Relaxed structures from a DFT study of CH2CH2OH adsorbed on Pt(111)

They can include metastable forms and reference structures, such as a clean host or a free molecule. Learned potentials proposed many of the starting structures, and made any amorphous part.

A slab (C2H5OPt76), relaxed in rev-vdW-DF2 with the first 38 atoms held:
84
Lattice="12.1874 0 0 -6.0937 10.5546 0 0 0 25" pbc="T T F"
Pt 0 0 6
Pt 4.811 0.555 6
Pt 9.622 1.111 6
Pt 2.245 1.667 6
Pt 7.056 2.222 6
Pt -0.321 2.777 6
Pt 4.49 3.333 6
Pt 9.301 3.889 6
Pt 1.924 4.444 6
Pt 6.735 5 6
Pt -0.641 5.555 6
Pt 4.169 6.111 6
Pt -3.207 6.666 6
Pt 1.604 7.222 6
Pt 6.414 7.777 6
Pt -0.962 8.333 6
Pt 3.849 8.888 6
Pt -3.528 9.444 6
Pt 1.283 9.999 6
Pt 3.207 0.37 8.283
Pt 8.018 0.926 8.283
Pt 0.641 1.481 8.283
Pt 5.452 2.037 8.283
Pt 10.263 2.592 8.283
Pt 2.886 3.148 8.283
Pt 7.697 3.703 8.283
Pt 0.321 4.259 8.283
Pt 5.132 4.814 8.283
Pt -2.245 5.37 8.283
Pt 2.566 5.925 8.283
Pt 7.377 6.481 8.283
Pt 0 7.036 8.283
Pt 4.811 7.592 8.283
Pt -2.566 8.147 8.283
Pt 2.245 8.703 8.283
Pt -5.132 9.258 8.283
Pt -0.321 9.814 8.283
Pt 4.49 10.369 8.283
Pt 6.423 0.74 10.535
Pt 11.244 1.287 10.538
Pt 3.854 1.855 10.534
Pt 8.671 2.402 10.54
Pt 1.291 2.955 10.537
Pt 6.102 3.518 10.542
Pt -1.275 4.066 10.537
Pt 3.535 4.631 10.54
Pt 8.348 5.183 10.532
Pt 0.969 5.737 10.541
Pt 5.788 6.297 10.538
Pt 3.215 7.408 10.535
Pt 5.467 9.072 10.542
Pt 2.898 10.179 10.535
Pt 1.63 0.167 10.577
Pt -1.594 6.853 10.552
Pt -4.151 7.977 10.571
Pt 0.628 8.518 10.565
Pt -1.928 9.624 10.581
Pt 0.014 0.014 12.838
Pt 4.842 0.592 12.811
Pt 9.648 1.122 12.833
Pt 2.264 1.687 12.833
Pt 7.084 2.236 12.837
Pt -0.299 2.782 12.835
Pt 4.512 3.347 12.837
Pt 9.322 3.892 12.836
Pt 1.947 4.45 12.836
Pt 6.753 5.006 12.835
Pt -0.617 5.542 12.829
Pt 4.191 6.117 12.832
Pt -3.202 6.648 12.819
Pt 1.649 7.217 12.83
Pt 6.426 7.777 12.83
Pt 3.875 8.897 12.836
Pt 1.327 10.024 12.828
Pt -0.911 8.34 12.869
Pt -3.522 9.454 13.011
C -3.432 9.378 15.086
O -1.176 8.304 15.155
H -1.635 7.445 15.265
H -3.999 8.482 15.387
H -1.489 10.294 15.435
H -3.966 10.268 15.455
C -2.036 9.367 15.661
H -2.084 9.243 16.759

A slab (C2H5OPt76), relaxed in rev-vdW-DF2 with the first 38 atoms held:
84
Lattice="12.1874 0 0 -6.0937 10.5546 0 0 0 25" pbc="T T F"
Pt 0 0 6
Pt 4.811 0.555 6
Pt 9.622 1.111 6
Pt 2.245 1.667 6
Pt 7.056 2.222 6
Pt -0.321 2.777 6
Pt 4.49 3.333 6
Pt 9.301 3.889 6
Pt 1.924 4.444 6
Pt 6.735 5 6
Pt -0.641 5.555 6
Pt 4.169 6.111 6
Pt -3.207 6.666 6
Pt 1.604 7.222 6
Pt 6.414 7.777 6
Pt -0.962 8.333 6
Pt 3.849 8.888 6
Pt -3.528 9.444 6
Pt 1.283 9.999 6
Pt 3.207 0.37 8.283
Pt 8.018 0.926 8.283
Pt 0.641 1.481 8.283
Pt 5.452 2.037 8.283
Pt 10.263 2.592 8.283
Pt 2.886 3.148 8.283
Pt 7.697 3.703 8.283
Pt 0.321 4.259 8.283
Pt 5.132 4.814 8.283
Pt -2.245 5.37 8.283
Pt 2.566 5.925 8.283
Pt 7.377 6.481 8.283
Pt 0 7.036 8.283
Pt 4.811 7.592 8.283
Pt -2.566 8.147 8.283
Pt 2.245 8.703 8.283
Pt -5.132 9.258 8.283
Pt -0.321 9.814 8.283
Pt 4.49 10.369 8.283
Pt 1.607 0.181 10.539
Pt 11.224 1.287 10.54
Pt 3.858 1.843 10.537
Pt 8.66 2.398 10.543
Pt 1.285 2.959 10.536
Pt 6.098 3.504 10.539
Pt -1.278 4.065 10.536
Pt 3.532 4.62 10.543
Pt 8.342 5.176 10.54
Pt 5.777 6.288 10.537
Pt -1.598 6.844 10.536
Pt -4.165 7.956 10.54
Pt 5.457 9.068 10.528
Pt -1.921 9.625 10.536
Pt 6.43 0.715 10.576
Pt 0.972 5.751 10.562
Pt 3.206 7.399 10.554
Pt 0.654 8.522 10.575
Pt 2.871 10.179 10.572
Pt 0.018 0 12.835
Pt 4.812 0.558 12.831
Pt 9.64 1.12 12.835
Pt 2.252 1.664 12.832
Pt 7.062 2.23 12.838
Pt -0.308 2.776 12.835
Pt 4.502 3.328 12.838
Pt 9.306 3.884 12.835
Pt 1.939 4.42 12.838
Pt 6.745 4.997 12.835
Pt -0.654 5.538 12.831
Pt 4.193 6.096 12.833
Pt -3.208 6.662 12.834
Pt 6.429 7.772 12.833
Pt -0.98 8.327 12.813
Pt 3.89 8.899 12.807
Pt -3.523 9.445 12.834
Pt 1.603 7.203 12.865
Pt 1.292 10.008 13.011
C 1.296 9.844 15.084
O 1.628 7.438 15.166
H 3.199 8.827 15.332
H 2.244 6.731 15.443
H 0.245 9.732 15.39
H 7.777 0.247 15.464
C 2.138 8.722 15.631
H 2.074 8.712 16.736
